Relaxed structures: amorphous Ga72Mg18Sn10 oxide

A learned potential made each cell by melting and quenching, and DFT then relaxed it at 0 K.

A cell of the glass, with its volume free (Ga30Mg7O60Sn4), relaxed in r2SCAN+rVV10:
101
Lattice="10.6225 0 0 0 10.6225 0 0 0 10.6225" pbc="T T T"
O 2.504 6.06 0.112
O 8.671 7.011 0.138
O 10.213 1.609 0.513
Ga 0.705 3.12 0.55
Ga 6.801 7.327 0.628
O 1.865 9.563 0.6
O 4.479 4.601 0.684
Sn 8.786 5.111 0.885
Ga 7.909 9.666 1.053
O 7.363 0.84 1.209
Mg 0.402 8.36 1.195
O 3.962 1.667 1.288
O 6.888 5.769 1.708
O 6.393 3.114 1.909
O 1.686 3.942 1.935
Ga 2.369 5.701 1.926
O 9.675 9.631 1.921
Ga 5.628 1.11 2.006
Mg 2.861 10.618 1.962
O 9.345 3.556 2.105
Ga 10.259 0.691 2.217
Ga 5.455 4.696 2.292
O 7.249 8.258 2.29
O 1.334 1.207 2.529
O 1.274 7.086 2.484
O 4.774 10.168 2.476
O 9.26 6.046 2.773
Ga 7.899 2.636 2.968
O 3.856 5.522 3.028
Ga 1.862 2.76 3.374
Ga 7.614 6.802 3.354
O 9.223 1.31 3.691
O 6.55 1.408 3.698
O 2.575 9.43 3.752
Ga 9.802 4.657 3.881
O 6.117 5.487 4.144
Ga 1.541 7.962 4.12
Ga 4.418 9.532 4.131
O 3.385 2.227 4.171
O 0.491 3.444 4.454
O 8.25 3.726 4.532
Ga 4.27 6.218 4.725
Ga 8.007 0.395 4.776
O 4.994 7.932 4.856
O 6.908 9.661 4.882
O 0.058 8.468 5.138
Ga 5.572 1.645 5.244
O 2.458 6.783 5.21
O 7.948 7.046 5.208
O 4.442 0.2 5.529
Ga 6.816 4.387 5.523
O 10.3 5.639 5.488
Mg 10.155 2.084 5.57
Ga 2.941 1.349 5.714
O 5.232 3.381 5.737
Ga 6.583 8.192 5.825
O 1.19 0.924 5.996
O 7.238 1.668 6.104
Ga 9.523 7.149 6.23
O 9.287 0.346 6.307
O 2.28 3.492 6.493
Ga 0.79 4.548 6.472
O 4.283 5.769 6.563
Sn 0.365 9.812 6.651
Ga 3.982 3.952 7.012
Ga 2.798 6.972 7.086
O 10.388 3.185 7.298
O 7.208 4.521 7.292
O 1.99 8.765 7.323
Ga 7.803 0.642 7.531
O 3.593 1.753 7.492
O 6.439 7.671 7.528
O 9.587 8.601 7.452
O 1.404 5.831 7.781
O 6.3 10.342 7.915
Mg 1.531 2.131 7.967
O 8.961 6.304 8.125
Ga 7.07 6.087 8.235
Mg 8.792 3.751 8.31
Ga 4.858 0.755 8.393
O 0.766 0.176 8.578
O 4.009 4.296 8.82
O 3.583 7.441 8.81
O 8.545 1.637 8.894
Mg 5.495 8.705 8.923
Ga 9.354 7.899 9.19
O 3.98 10.031 9.242
Sn 2.23 9.132 9.339
O 5.52 2.023 9.572
Ga 1.059 5.946 9.581
Ga 9.905 0.546 9.655
O 5.977 6.422 9.748
Ga 4.183 5.87 9.807
O 0.541 7.733 9.809
O 1.968 2.687 9.867
O 9.017 9.61 9.982
O 7.947 4.079 10.054
Mg 7.265 2.294 10.443
Sn 3.919 2.921 10.379
O 10.588 4.725 10.456
O 6.493 8.98 10.567

A cell of the glass, with its volume free (Ga30Mg8O61Sn4), relaxed in r2SCAN+rVV10:
103
Lattice="10.6375 0 0 0 10.6375 0 0 0 10.6375" pbc="T T T"
Ga 3.195 8.935 0.269
Mg 1.793 5.623 0.436
O 7.674 5.899 0.406
O 1.292 8.855 0.397
O 6.608 2.858 0.49
Ga 9.688 4.887 0.522
O 3.409 6.974 0.619
Ga 10.555 10.259 0.622
O 0.822 1.25 0.884
O 0.015 6.496 0.975
O 8.905 0.769 1.096
O 4.002 1.999 1.196
O 7.759 8.283 1.385
O 5.432 5.137 1.899
Ga 6.812 6.65 1.922
O 3.67 9.771 1.857
O 9.367 3.746 1.98
Mg 2.522 0.949 2.073
Sn 5.264 3.189 2.076
O 2.546 4.901 2.09
Ga 10.105 2.039 2.17
Ga 0.443 7.76 2.287
O 10.25 9.465 2.322
Sn 3.868 6.39 2.487
Ga 8.404 9.659 2.497
O 5.428 7.646 2.593
Mg 5.454 9.582 2.597
O 6.941 0.104 2.872
O 2.206 7.649 3.016
O 1.103 2.324 3.114
Ga 8.226 4.104 3.341
O 7.818 5.888 3.259
O 6.779 2.922 3.372
Ga 2.161 3.754 3.438
O 2.059 0.065 3.722
O 3.948 3.033 3.693
Ga 3.012 9.226 3.721
O 9.247 1.497 3.83
O 10.514 6.891 3.834
O 8.235 8.733 4.202
Ga 7.209 1.253 4.264
O 3.697 5.966 4.45
Ga 8.82 6.952 4.414
O 4.726 9.765 4.419
Mg 0.566 0.815 4.521
Mg 1.639 6.505 4.712
O 1.489 4.53 4.944
O 8.79 4.016 5.068
Ga 4.663 2.991 5.389
O 2.872 8.287 5.544
O 0.049 9.841 5.548
O 5.888 1.665 5.641
Ga 8.889 9.607 5.683
O 8.143 0.688 5.93
Ga 9.201 2.341 5.851
O 5.623 4.547 5.938
Ga 4.577 6.127 6.013
O 8.063 6.426 5.988
O 0.324 1.974 6.09
Ga 7.439 4.628 6.34
Sn 4.43 9.434 6.332
Ga 1.443 3.369 6.358
O 0.813 7.019 6.461
Ga 1.298 8.853 6.459
O 3.285 3.009 6.645
O 5.499 7.62 6.669
O 2.752 10.423 6.924
O 7.962 2.988 7.178
O 8.515 8.894 7.296
Ga 6.741 1.413 7.445
Ga 7.34 7.432 7.438
O 3.485 5.604 7.496
Ga 1.616 5.93 7.642
O 5.742 10.317 7.563
O 0.632 4.366 7.697
O 7.395 5.482 8.09
Ga 4.029 3.711 8.284
Mg 9.474 4.957 8.308
O 0.818 9.183 8.26
Mg 9.493 10.312 8.444
Ga 1.942 0.073 8.533
O 5.409 2.36 8.599
O 7.918 0.821 8.854
O 0.427 1.105 8.873
O 9.615 6.726 9.206
O 6.89 8 9.22
Ga 5.786 9.486 9.243
O 1.837 6.613 9.316
Mg 3.973 6.621 9.346
O 4.192 8.553 9.309
O 2.887 2.725 9.404
O 4.945 4.883 9.517
Ga 0.429 7.87 9.601
O 8.8 3.891 9.803
Sn 6.866 4.444 9.8
O 3.038 0.124 10
Ga 1.103 2.454 9.965
Ga 4.347 1.473 10.052
O 9.55 9.202 10.083
Ga 8.365 7.683 10.313
O 5.843 0.19 10.54
Ga 7.475 1.22 10.595
O 0.68 4.078 10.627

A cell of the glass, with its volume free (Ga28Mg7O57Sn4), relaxed in r2SCAN+rVV10:
96
Lattice="10.4014 0 0 0 10.4014 0 0 0 10.4014" pbc="T T T"
O 7.252 1.126 0.088
Mg 2.634 8.76 0.163
O 0.613 4.166 0.281
Mg 4.12 4.181 0.308
Ga 5.236 7.51 0.384
O 9.286 9.461 0.373
O 8.171 3.802 0.536
Mg 5.811 10.296 0.849
O 10.262 1.533 0.994
O 2.349 6.883 0.951
Ga 8.505 2.111 1.085
O 8.071 6.698 1.086
O 4.323 9.039 1.261
O 1.91 10.151 1.338
O 2.906 3.028 1.435
Mg 6.906 5.081 1.379
Ga 1.097 2.832 1.459
Ga 0.097 10.052 1.613
O 5.113 4.253 1.998
O 0.086 7.853 2.105
O 5.563 6.935 2.195
O 4.789 1.054 2.307
O 6.874 9.955 2.551
Ga 3.334 10.058 2.551
Ga 1.709 7.155 2.785
O 8.207 2.038 2.896
Ga 4.203 2.742 2.86
Sn 9.029 6.679 2.872
Ga 4.555 5.638 3.087
O 7.905 5.06 3.182
Ga 6.196 8.384 3.218
O 0.585 3.24 3.262
O 2.733 5.646 3.32
Ga 6.564 1.211 3.449
O 10.217 0.014 3.454
O 2.704 8.475 3.562
O 7.846 7.88 3.894
O 0.255 6.103 4.029
O 5.77 2.765 4.1
Ga 9.486 2.493 4.19
O 2.959 0.444 4.274
Ga 1.773 4.326 4.258
Mg 8.624 9.635 4.32
O 3.33 3.315 4.464
O 5.562 5.649 4.644
Ga 1.145 0.386 4.686
O 5.183 8.613 4.778
Ga 7.375 4.913 4.945
O 7.464 0.646 4.989
Ga 3.265 9.097 5.311
O 8.734 3.629 5.424
O 0.164 1.7 5.566
Ga 4.847 3.228 5.69
Ga 5.062 7.013 5.749
Ga 10.301 5.99 5.882
O 1.196 4.585 6.029
O 8.442 6.169 6.049
O 3.254 7.123 5.998
O 9.112 8.851 6.013
O 1.496 9.646 6.098
Ga 6.542 0.712 6.509
O 6.474 4.053 6.469
O 4.911 1.578 6.568
Ga 7.825 7.817 6.938
O 4.114 4.533 6.967
O 0.735 7.126 7.04
Ga 8.171 3.442 7.228
O 3.823 9.381 7.178
O 6.067 6.93 7.307
Ga 2.365 4.164 7.437
O 6.752 9.512 7.402
Ga 0.334 1.914 7.459
Sn 0.081 9.034 7.46
Mg 3.518 0.9 7.735
O 7.418 1.778 7.837
O 2.131 2.335 7.759
Sn 2.63 7.444 7.852
O 9.842 3.389 8.136
O 9.967 0.429 8.189
Sn 5.797 5.046 8.235
O 7.776 4.813 8.513
O 8.784 8.278 8.506
Ga 5.275 9.15 8.502
O 2.425 5.519 8.774
O 1.5 8.71 8.932
O 4.845 0.499 9.246
Ga 6.111 1.874 9.191
Mg 8.284 10.212 9.203
O 5.129 3.37 9.253
O 4.027 7.888 9.273
Ga 9.314 4.501 9.658
O 10.057 6.258 9.669
O 6.435 8.74 10.018
O 5.433 5.732 10.148
Ga 1.321 5.828 10.297
Ga 9.016 7.703 10.286

A cell of the glass, with its volume free (Ga28Mg7O57Sn4), relaxed in r2SCAN+rVV10:
96
Lattice="10.5222 0 0 0 10.5222 0 0 0 10.5222" pbc="T T T"
O 8.683 3.294 0.012
Ga 8.133 1.542 0.134
O 3.144 3.88 0.143
O 3.199 7.553 0.091
Ga 5.077 1.461 0.198
O 7.229 8.968 0.364
Ga 3.312 9.336 0.51
Sn 2.335 2.099 0.582
O 1.813 10.432 0.576
O 9.451 0.456 0.83
Ga 10.406 3.771 0.839
O 0.837 5.438 0.931
Mg 2.792 5.666 0.872
O 6.61 1.302 1.197
Ga 7.456 6.205 1.289
Mg 9.005 8.965 1.416
O 3.9 1.482 1.656
Ga 5.966 8.868 1.653
O 6.744 4.681 1.951
O 8.928 7.072 1.951
O 0.995 2.449 2.1
O 4.24 9.255 2.081
O 6.129 7.149 2.332
O 9.553 4.302 2.432
Ga 10.323 5.974 2.383
O 3.665 5.634 2.705
Mg 9.96 1.126 2.769
Ga 6.725 0.988 3.034
Ga 5.459 5.365 3.105
O 6.846 9.655 3.125
O 9.799 9.727 3.094
Mg 7.891 3.718 3.241
O 8.25 1.836 3.3
Mg 3.806 10.487 3.474
Ga 1.682 2.435 3.835
O 0.983 6.222 3.778
O 2.105 0.648 4.02
O 5.922 3.742 4.112
Ga 2.678 5.489 4.225
O 5.262 1.094 4.343
Mg 6.041 7.999 4.277
O 2.958 3.583 4.494
Ga 8.807 9.349 4.521
O 0.119 2.227 4.727
Ga 4.622 2.792 4.948
O 5.701 6.163 4.857
O 9.11 7.532 5.044
O 4.526 9.163 5.01
O 8.329 4.328 5.09
O 1.47 8.766 5.303
Ga 0.988 0.065 5.439
O 7.186 9.025 5.542
Sn 0.449 7.015 5.612
Ga 9.777 3.474 5.785
O 2.677 6.509 5.777
Ga 5.99 10.462 5.835
Ga 3.18 8.312 5.905
O 9.714 10.324 5.883
Sn 6.627 4.748 6.018
O 0.317 5.039 6.176
O 7.341 1.209 6.442
O 5.142 3.341 6.636
O 2.069 0.761 6.797
Ga 8.291 7.869 6.814
O 7.238 6.368 7.167
O 5.111 0.483 7.358
O 9.813 2.572 7.398
O 10.104 7.571 7.41
Ga 8.778 0.411 7.468
O 3.103 8.786 7.72
Ga 6.317 2.114 7.827
O 2.17 3.597 7.785
O 7.323 3.815 7.795
Ga 1.04 4.977 7.891
Ga 3.474 0.085 8.037
O 7.998 9.229 8.043
Sn 1.059 1.949 8.143
O 10.412 0.298 8.54
O 4.521 5.674 8.568
O 1.777 6.509 8.61
Ga 6.195 6.43 8.717
Mg 3.887 3.813 8.812
Ga 3.55 7.282 8.807
O 5.469 8.085 8.773
O 10.04 5.284 9.002
O 7.441 0.905 9.061
Ga 8.39 4.451 9.124
O 2.79 1.383 9.167
Ga 0.08 7.135 9.169
Ga 6.548 9.552 9.226
O 5.341 2.615 9.351
O 7.461 5.917 9.956
O 4.709 10.243 9.981
O 0.643 2.578 10.089
Ga 0.201 10.187 10.214
O 10.299 8.407 10.411

A cell of the glass, with its volume free (Ga30Mg7O60Sn4), relaxed in r2SCAN+rVV10:
101
Lattice="10.4908 0 0 0 10.4908 0 0 0 10.4908" pbc="T T T"
O 5.445 4.497 0.039
O 4.483 8.993 0.041
O 6.799 7.113 0.233
O 0.694 8.826 0.288
O 6.749 0.676 0.395
Sn 6.511 9.132 0.425
O 7.929 3.329 0.539
Mg 3.545 7.159 0.526
O 0.164 3.96 0.679
Ga 9.797 9.932 0.733
O 9.414 6.276 0.832
Ga 4.374 3.03 0.91
Mg 2.995 10.129 0.896
O 1.919 6.161 0.991
O 9.779 1.246 1.218
Ga 6.118 5.696 1.254
Ga 0.467 7.229 1.292
O 2.515 3.178 1.498
O 8.358 9.116 1.481
O 4.097 1.181 1.749
Sn 9.107 4.482 1.873
O 4.695 6.491 2.063
O 1.548 0.287 2.211
Ga 1.672 4.744 2.157
O 2.977 8.5 2.274
O 5.991 9.24 2.403
O 5.066 3.706 2.519
O 7.306 5.074 2.524
Ga 2.497 1.78 2.855
O 0.217 8.039 2.936
Ga 5.281 0.475 2.96
Ga 9.843 1.526 3.073
O 0.086 5.199 3.115
Ga 4.542 8.257 3.275
Ga 7.951 9.163 3.321
Ga 1.569 9.263 3.293
O 8.727 3.072 3.351
Ga 6.747 3.351 3.367
O 6.641 1.47 3.637
O 0.833 2.452 3.651
Ga 4.67 5.272 3.656
O 2.795 5.189 3.753
O 8.054 7.399 3.849
O 9.174 0.05 4.007
O 4.166 10.004 4.075
Mg 9.877 6.727 4.281
O 3.224 1.901 4.543
O 5.117 6.976 4.507
O 5.878 4.293 4.818
O 6.794 9.49 4.86
O 1.29 9.795 5.025
Mg 9.561 3.625 5.218
Ga 7.164 0.77 5.437
Ga 2.022 5.542 5.366
Ga 1.646 2.19 5.532
Sn 6.885 7.529 5.499
O 9.136 5.455 5.744
Ga 3.939 0.363 5.794
O 0.92 6.959 5.814
Ga 10.144 10.403 5.787
O 7.853 2.634 5.95
O 10.369 1.767 6.034
O 1.206 3.979 6.023
O 5.528 1.385 6.199
Ga 6.105 3.188 6.283
O 3.851 9.045 6.431
O 8.616 7.996 6.464
Mg 1.886 8.606 6.552
O 8.41 0.147 6.751
O 2.617 1.268 6.894
O 3.197 5.374 6.874
Ga 9.792 6.553 7.085
O 5.892 7.154 7.177
O 0.192 9.524 7.413
Mg 8.938 1.891 7.49
O 5.739 4.173 7.785
Ga 1.846 4.426 7.794
Ga 4.811 5.756 7.751
Ga 8.566 9.222 8.028
O 0.353 5.397 8.307
Sn 4.446 8.631 8.348
O 4.471 0.171 8.392
O 2.39 8.438 8.53
Ga 3.105 1.552 8.664
O 7.256 2.113 8.717
O 9.38 7.639 8.769
O 6.729 9.294 8.855
O 2.137 3.169 9.016
O 8.199 5.042 9.025
Ga 1.077 9.578 9.038
O 9.86 2.488 9.116
Ga 5.876 0.95 9.223
O 4.318 6.74 9.194
Ga 6.763 3.841 9.402
Ga 9.894 4.299 9.457
O 9.181 10.417 9.52
O 4.552 2.231 9.739
O 1.935 0.583 9.858
Ga 8.348 6.696 9.874
Ga 8.439 1.644 10.303
Mg 0.994 2.283 10.471

A cell of the glass, with its volume free (Ga30Mg8O61Sn4), relaxed in r2SCAN+rVV10:
103
Lattice="10.7375 0 0 0 10.7375 0 0 0 10.7375" pbc="T T T"
O 5.922 2.144 0.049
Ga 6.538 0.339 0.236
O 2.334 5.436 0.35
O 0.677 0.127 0.538
Ga 1.196 6.923 0.477
Mg 6.756 3.824 0.855
Ga 6.155 6.59 0.941
Ga 9.66 0.54 1.014
Ga 4.154 2.659 0.969
O 7.05 8.138 0.982
O 2.204 2.548 1.176
O 10.352 5.082 1.293
Sn 2.485 0.544 1.514
O 3.597 9.452 1.561
Ga 3.421 5.296 1.842
O 9.917 2.119 1.897
O 7.026 0.06 1.991
O 4.77 4.077 2.028
O 7.257 5.425 2.028
O 4.568 6.771 1.992
O 9.457 9.743 2.04
O 4.264 1.257 2.214
Mg 0.726 3.457 2.178
O 1.071 7.535 2.271
Ga 9.067 5.684 2.474
Sn 7.623 8.944 2.69
O 6.995 2.833 2.798
Ga 0.29 9.132 2.789
Ga 4.288 8.401 2.881
O 1.459 10.575 3.076
Mg 5.951 1.169 3.187
Ga 8.759 2.58 3.234
O 2.095 4.976 3.155
O 8.975 7.35 3.235
Mg 6.173 4.498 3.449
O 9.458 4.292 3.725
O 5.786 9.016 3.746
Ga 1.768 6.688 3.915
O 1.353 2.483 3.994
O 3.099 7.925 4.184
O 10.664 9.112 4.598
Ga 1.6 0.797 4.664
O 8.867 1.526 4.686
O 8.116 9.318 4.663
Ga 2.111 3.837 4.951
O 0.372 6.358 5.088
Ga 9.606 7.643 5.104
O 6.04 0.999 5.215
O 6.045 4.956 5.317
Ga 9.454 10.615 5.26
O 3.145 0.083 5.414
O 3.771 2.964 5.495
Ga 9.775 4.774 5.511
O 2.969 5.402 5.596
Ga 6.689 9.972 5.709
O 8.592 6.268 5.811
Mg 3.677 8.895 5.806
O 0.393 0.361 6.018
Ga 4.386 1.29 6.011
Ga 4.493 4.544 6.217
O 0.586 4.002 6.272
Mg 7.807 1.952 6.385
O 8.478 3.806 6.565
O 8.179 0.006 6.684
O 2.205 8.166 6.788
O 5.357 9.312 6.772
Ga 0.915 9.426 6.811
Mg 1.879 6.29 6.944
O 10.121 8.275 6.948
Sn 7.25 5.356 7.029
O 5.932 6.739 7.657
Ga 0.255 2.984 7.816
O 5.462 4.233 7.826
O 4.418 1.319 7.856
O 1.634 10.428 8.241
O 9.733 1.772 8.287
O 7.013 2.034 8.251
O 1.993 2.624 8.263
O 3.04 5.497 8.368
Ga 5.894 8.599 8.453
Mg 8.702 10.6 8.538
O 8.578 5.847 8.636
O 7.681 8.85 8.612
Ga 2.789 1.054 8.678
Sn 9.281 7.727 8.709
Ga 5.361 2.606 8.898
Ga 4.778 5.914 8.964
O 0.387 4.295 9.205
Ga 8.394 2.395 9.388
O 10.042 9.456 9.366
Ga 2.299 4.19 9.496
O 4.654 7.724 9.6
Ga 1.015 9.757 9.841
O 3.871 3.246 9.94
O 5.545 10.038 9.865
Ga 9.736 5.049 10.19
O 10.402 6.849 10.158
O 3.108 0.238 10.308
O 2.06 8.346 10.35
O 8.353 0.726 10.389
O 5.787 5.32 10.424
O 8.399 3.79 10.496
Ga 3.895 9.172 10.48
